Relaxed structures: YWN2

Films of YWN2 with (001) faces were cut to different thicknesses. Each has the bulk's composition, and bare surfaces. Indices refer to the conventional cell of the ordered crystal (Pnma). The in-plane lattice was held at the bulk's, and all atoms relaxed.

The (001) surface of YWN2 (Pnma), 5.2 Å film, relaxed in r2SCAN:
8
Lattice="5.7147 0 0 0 3.19 0 0 0 18.058" pbc="T T F"
N 1.588 2.392 6.599
W 2.279 0.797 7.431
Y 5.252 2.392 7.91
N 0.932 0.797 8.994
N 3.79 0.797 9.064
Y 2.394 2.392 10.148
W 5.136 0.797 10.627
N 4.445 2.392 11.459

The (001) surface of YWN2 (Pnma), 5.2 Å film, relaxed in PBEsol:
8
Lattice="5.6558 0 0 0 3.1726 0 0 0 18.058" pbc="T T F"
N 1.577 2.379 6.656
W 2.259 0.793 7.525
Y 5.218 2.379 7.883
N 0.893 0.793 9.019
N 3.721 0.793 9.039
Y 2.39 2.379 10.175
W 5.087 0.793 10.533
N 4.405 2.379 11.402

The (001) surface of YWN2 (Pnma), 10.4 Å film, relaxed in r2SCAN:
16
Lattice="5.7147 0 0 0 3.19 0 0 0 23.2719" pbc="T T F"
N 1.761 2.392 6.559
W 2.315 0.797 7.424
Y 5.277 2.392 7.903
N 0.93 0.797 8.934
N 3.781 0.797 8.953
Y 2.427 2.392 10.143
W 5.346 0.797 10.627
N 4.23 2.392 11.578
N 1.485 0.797 11.693
W 0.369 2.392 12.645
Y 3.288 0.797 13.129
N 1.933 2.392 14.319
N 4.785 2.392 14.338
Y 0.437 0.797 15.369
W 3.4 2.392 15.848
N 3.954 0.797 16.712

The (001) surface of YWN2 (Pnma), 10.4 Å film, relaxed in PBEsol:
16
Lattice="5.6558 0 0 0 3.1726 0 0 0 23.2719" pbc="T T F"
N 1.736 2.379 6.596
W 2.307 0.793 7.479
Y 5.237 2.379 7.909
N 0.925 0.793 8.953
N 3.767 0.793 8.967
Y 2.395 2.379 10.168
W 5.266 0.793 10.612
N 4.198 2.379 11.575
N 1.458 0.793 11.697
W 0.39 2.379 12.66
Y 3.261 0.793 13.104
N 1.888 2.379 14.305
N 4.731 2.379 14.319
Y 0.419 0.793 15.363
W 3.349 2.379 15.793
N 3.92 0.793 16.676

The (001) surface of YWN2 (Pnma), 15.6 Å film, relaxed in r2SCAN:
24
Lattice="5.7147 0 0 0 3.19 0 0 0 28.4858" pbc="T T F"
N 1.698 2.392 6.539
W 2.267 0.797 7.405
Y 5.231 2.392 7.891
N 0.916 0.797 8.91
N 3.767 0.797 8.916
Y 2.422 2.392 10.132
W 5.335 0.797 10.623
N 4.221 2.392 11.538
N 1.489 0.797 11.666
W 0.359 2.392 12.593
Y 3.301 0.797 13.176
N 1.903 2.392 14.221
N 4.761 2.392 14.265
Y 0.444 0.797 15.31
W 3.216 2.392 15.893
N 4.346 0.797 16.819
N 1.364 2.392 16.948
W 2.478 0.797 17.863
Y 5.279 2.392 18.354
N 0.91 0.797 19.569
N 3.773 0.797 19.576
Y 2.374 2.392 20.595
W 5.124 0.797 21.081
N 4.556 2.392 21.946

The (001) surface of YWN2 (Pnma), 15.6 Å film, relaxed in PBEsol:
24
Lattice="5.6558 0 0 0 3.1726 0 0 0 28.4858" pbc="T T F"
N 1.705 2.379 6.583
W 2.26 0.793 7.475
Y 5.2 2.379 7.916
N 0.901 0.793 8.95
N 3.741 0.793 8.951
Y 2.386 2.379 10.171
W 5.252 0.793 10.619
N 4.177 2.379 11.554
N 1.454 0.793 11.685
W 0.36 2.379 12.624
Y 3.261 0.793 13.167
N 1.872 2.379 14.219
N 4.7 2.379 14.266
Y 0.433 0.793 15.318
W 3.187 2.379 15.862
N 4.282 0.793 16.8
N 1.349 2.379 16.932
W 2.424 0.793 17.867
Y 5.214 2.379 18.314
N 0.914 0.793 19.535
N 3.729 0.793 19.536
Y 2.373 2.379 20.57
W 5.088 0.793 21.011
N 4.533 2.379 21.903
